Relaxed structures: Pnma BaH2(011) on Fm-3m KCl(100)

2 cells of BaH2(011) on 6 of KCl(100), with [01-1] along [011]; the film is strained by −0.3% and −1.9% in the plane and +0.7% along its normal. The learned potential PET-MAD placed the film on the substrate, for up to three pairs of terminations. DFT then relaxed up to 6 Å on each side of the interface, with the rest of the substrate held and the rest of the film rigid, and the same atoms of each slab alone.

The interface (40 Ba, 36 Cl, 80 H and 36 K atoms), relaxed in r2SCAN+rVV10:
192
Lattice="8.8252 0 0 0 13.2377 0 0 0 50.4" pbc="T T F"
Cl 4.41 0.002 7.589
Cl 8.823 0.002 7.589
K 2.205 2.208 7.614
K 6.618 2.208 7.614
Cl 4.41 4.414 7.589
Cl 8.823 4.414 7.589
K 2.205 6.621 7.614
K 6.618 6.621 7.614
Cl 4.41 8.827 7.589
Cl 8.823 8.827 7.589
K 2.205 11.033 7.614
K 6.618 11.033 7.614
K 0.007 0.005 10.706
K 4.42 0.005 10.706
Cl 2.209 2.209 10.707
Cl 6.621 2.209 10.707
K 0.007 4.418 10.706
K 4.42 4.418 10.706
Cl 2.209 6.622 10.707
Cl 6.621 6.622 10.707
K 0.007 8.83 10.706
K 4.42 8.83 10.706
Cl 2.209 11.035 10.707
Cl 6.621 11.035 10.707
Cl 0 0 13.831
Cl 4.413 0 13.831
K 2.206 2.206 13.831
K 6.619 2.206 13.831
Cl 0 4.413 13.831
Cl 4.413 4.413 13.831
K 2.206 6.619 13.831
K 6.619 6.619 13.831
Cl 0 8.825 13.831
Cl 4.413 8.825 13.831
K 2.206 11.031 13.831
K 6.619 11.031 13.831
K 0 0 16.951
K 4.413 0 16.951
Cl 2.206 2.206 16.951
Cl 6.619 2.206 16.951
K 0 4.413 16.951
K 4.413 4.413 16.951
Cl 2.206 6.619 16.951
Cl 6.619 6.619 16.951
K 0 8.825 16.951
K 4.413 8.825 16.951
Cl 2.206 11.031 16.951
Cl 6.619 11.031 16.951
Cl 0.034 0.02 20.048
Cl 8.793 8.812 20.01
K 2.205 10.984 20.006
K 6.626 11.052 20.017
Cl 4.384 13.223 20.001
K 2.238 2.227 20.125
K 6.591 2.201 20.088
K 2.184 6.608 20.099
K 6.644 6.572 20.126
Cl 4.449 8.795 20.074
Cl 0.004 4.365 20.215
Cl 4.409 4.431 20.199
K 4.321 13.05 23.043
K 4.483 8.904 23.128
K 8.731 8.952 23.071
Cl 2.212 10.911 23.059
Cl 6.668 11.155 23.095
K 0.054 13.186 23.072
Cl 6.464 2.01 23.18
Cl 2.073 6.77 23.195
Cl 2.307 2.113 23.403
Cl 6.687 6.639 23.36
K 0.01 4.212 23.515
K 4.414 4.527 23.494
H 8.501 2.349 25.684
H 4.062 6.21 25.703
H 8.465 8.806 25.695
H 4.07 13.007 25.685
H 5.846 3.811 26.123
H 1.407 4.817 26.106
H 5.692 10.001 26.098
H 1.321 11.753 26.196
Ba 6.167 1.199 26.28
Ba 1.751 7.404 26.303
Ba 1.778 1.01 26.402
Ba 6.181 7.521 26.401
Ba 3.589 10.938 27.318
Ba 7.977 10.861 27.298
H 8.291 0.252 27.433
H 3.974 1.817 27.498
Ba 8.09 4.225 27.486
Ba 3.658 4.338 27.47
H 8.385 6.747 27.506
H 3.889 8.31 27.455
H 1.272 9.401 28.44
H 5.694 12.403 28.431
H 1.326 2.778 28.554
H 5.729 5.773 28.565
H 6.578 2.416 28.952
H 2.154 6.14 28.955
H 6.589 9.001 28.958
H 2.189 12.809 28.97
H 3.931 10.29 29.847
H 8.342 11.507 29.834
H 3.94 3.642 29.919
H 8.353 4.925 29.926
Ba 8.645 0.864 30.008
Ba 4.242 1.045 30.018
Ba 8.649 7.523 30.017
Ba 4.234 7.691 30.018
Ba 1.694 4.226 31.049
Ba 1.694 10.845 31.049
Ba 6.111 4.339 31.053
Ba 6.111 10.958 31.053
H 6.441 0.288 31.209
H 2.017 1.638 31.211
H 6.441 6.906 31.209
H 2.017 8.257 31.211
H 8.162 2.832 32.144
H 3.765 5.734 32.137
H 8.162 9.451 32.144
H 3.765 12.353 32.137
H 4.684 2.413 32.625
H 0.264 6.131 32.633
H 4.684 9.031 32.625
H 0.264 12.75 32.633
H 2.006 3.611 33.557
H 6.411 4.96 33.558
H 2.006 10.229 33.557
H 6.411 11.579 33.558
Ba 6.74 0.911 33.714
Ba 2.329 1.025 33.717
Ba 6.74 7.53 33.714
Ba 2.329 7.644 33.717
Ba 8.599 4.226 34.725
Ba 4.191 4.339 34.729
Ba 8.599 10.845 34.725
Ba 4.191 10.958 34.729
H 4.521 0.288 34.886
H 0.097 1.638 34.888
H 4.521 6.906 34.886
H 0.097 8.257 34.888
H 6.242 2.832 35.82
H 1.845 5.734 35.813
H 6.242 9.451 35.82
H 1.845 12.353 35.813
H 2.764 2.413 36.301
H 7.168 6.131 36.309
H 2.764 9.031 36.301
H 7.168 12.75 36.309
H 0.086 3.611 37.233
H 4.491 4.96 37.234
H 0.086 10.229 37.233
H 4.491 11.579 37.234
Ba 4.819 0.911 37.39
Ba 0.409 1.025 37.393
Ba 4.819 7.53 37.39
Ba 0.409 7.644 37.393
Ba 6.682 4.183 38.413
Ba 2.276 4.377 38.416
Ba 6.682 10.802 38.413
Ba 2.276 10.996 38.416
H 2.587 0.351 38.56
H 6.998 1.589 38.553
H 2.587 6.97 38.56
H 6.998 8.207 38.553
H 4.332 2.884 39.474
H 8.742 5.669 39.475
H 4.332 9.502 39.474
H 8.742 12.288 39.475
H 0.799 2.505 39.956
H 5.206 6.049 39.957
H 0.799 9.124 39.956
H 5.206 12.668 39.957
H 7.001 3.461 40.961
H 2.588 5.099 40.963
H 7.001 10.079 40.961
H 2.588 11.718 40.963
Ba 7.25 0.906 41.065
Ba 2.839 1.036 41.071
Ba 7.25 7.525 41.065
Ba 2.839 7.655 41.071
Ba 4.786 4.185 42.077
Ba 0.371 4.376 42.078
Ba 4.786 10.804 42.077
Ba 0.371 10.995 42.078
H 0.651 0.286 42.237
H 5.071 1.655 42.235
H 0.651 6.905 42.237
H 5.071 8.273 42.235
H 2.489 3.073 42.819
H 6.904 5.486 42.812
H 2.489 9.692 42.819
H 6.904 12.105 42.812

The strained slab of Pnma BaH2(011) alone (40 Ba and 80 H atoms), relaxed in r2SCAN+rVV10:
120
Lattice="8.8252 0 0 0 13.2377 0 0 0 30.24" pbc="T T F"
H 8.447 2.177 6.56
H 4.029 6.392 6.554
H 8.442 8.795 6.553
H 4.033 13.01 6.56
H 5.873 3.619 7.098
H 1.459 4.955 7.096
H 5.869 10.232 7.098
H 1.459 11.567 7.099
Ba 1.737 0.882 7.3
Ba 6.149 1.067 7.3
Ba 1.735 7.505 7.296
Ba 6.147 7.683 7.296
Ba 8.109 4.211 8.287
Ba 3.695 4.361 8.286
Ba 8.105 10.825 8.285
Ba 3.696 10.976 8.289
H 8.329 0.162 8.394
H 3.916 1.787 8.396
H 8.329 6.787 8.393
H 3.914 8.4 8.396
H 1.305 2.736 9.413
H 5.719 5.834 9.412
H 1.304 9.355 9.412
H 5.718 12.452 9.413
H 6.58 2.386 9.855
H 2.164 6.179 9.854
H 6.577 9.006 9.854
H 2.167 12.799 9.856
H 3.927 3.676 10.787
H 8.339 4.894 10.787
H 3.927 10.291 10.789
H 8.34 11.511 10.786
Ba 8.633 0.873 10.935
Ba 4.224 1.073 10.939
Ba 8.633 7.494 10.935
Ba 4.223 7.69 10.939
Ba 1.682 4.228 11.961
Ba 6.099 4.341 11.965
Ba 1.682 10.847 11.961
Ba 6.099 10.96 11.965
H 6.429 0.29 12.121
H 2.005 1.641 12.123
H 6.429 6.909 12.121
H 2.005 8.26 12.123
H 3.753 5.737 13.049
H 3.753 12.355 13.049
H 8.15 2.835 13.056
H 8.15 9.454 13.056
H 4.672 2.415 13.537
H 0.251 6.133 13.545
H 4.672 9.034 13.537
H 0.251 12.752 13.545
H 1.994 3.613 14.469
H 6.399 4.962 14.47
H 1.994 10.232 14.469
H 6.399 11.581 14.47
Ba 6.727 0.913 14.626
Ba 2.317 1.027 14.629
Ba 6.727 7.532 14.626
Ba 2.317 7.646 14.629
Ba 8.587 4.228 15.638
Ba 4.179 4.341 15.641
Ba 8.587 10.847 15.638
Ba 4.179 10.96 15.641
H 4.508 0.29 15.798
H 0.085 1.641 15.8
H 4.508 6.909 15.798
H 0.085 8.26 15.8
H 6.229 2.835 16.732
H 1.833 5.737 16.725
H 6.229 9.454 16.732
H 1.833 12.355 16.725
H 2.752 2.415 17.213
H 7.156 6.133 17.221
H 2.752 9.034 17.213
H 7.156 12.752 17.221
H 0.074 3.613 18.145
H 4.478 4.962 18.147
H 0.074 10.232 18.145
H 4.478 11.581 18.147
Ba 4.807 0.913 18.302
Ba 0.397 1.027 18.305
Ba 4.807 7.532 18.302
Ba 0.397 7.646 18.305
Ba 6.67 4.185 19.325
Ba 2.264 4.379 19.328
Ba 6.67 10.804 19.325
Ba 2.264 10.998 19.328
H 2.574 0.353 19.472
H 6.986 1.591 19.466
H 2.574 6.972 19.472
H 6.986 8.21 19.466
H 4.32 2.886 20.387
H 8.73 5.672 20.387
H 4.32 9.505 20.387
H 8.73 12.29 20.387
H 0.787 2.507 20.868
H 5.194 6.051 20.869
H 0.787 9.126 20.868
H 5.194 12.67 20.869
H 6.989 3.463 21.873
H 2.576 5.102 21.875
H 6.989 10.082 21.873
H 2.576 11.72 21.875
Ba 7.238 0.908 21.977
Ba 2.827 1.038 21.983
Ba 7.238 7.527 21.977
Ba 2.827 7.657 21.983
Ba 4.773 4.187 22.989
Ba 0.359 4.378 22.991
Ba 4.773 10.806 22.989
Ba 0.359 10.997 22.991
H 0.639 0.288 23.149
H 5.059 1.657 23.147
H 0.639 6.907 23.149
H 5.059 8.276 23.147
H 2.477 3.075 23.731
H 6.891 5.488 23.724
H 2.477 9.694 23.731
H 6.891 12.107 23.724
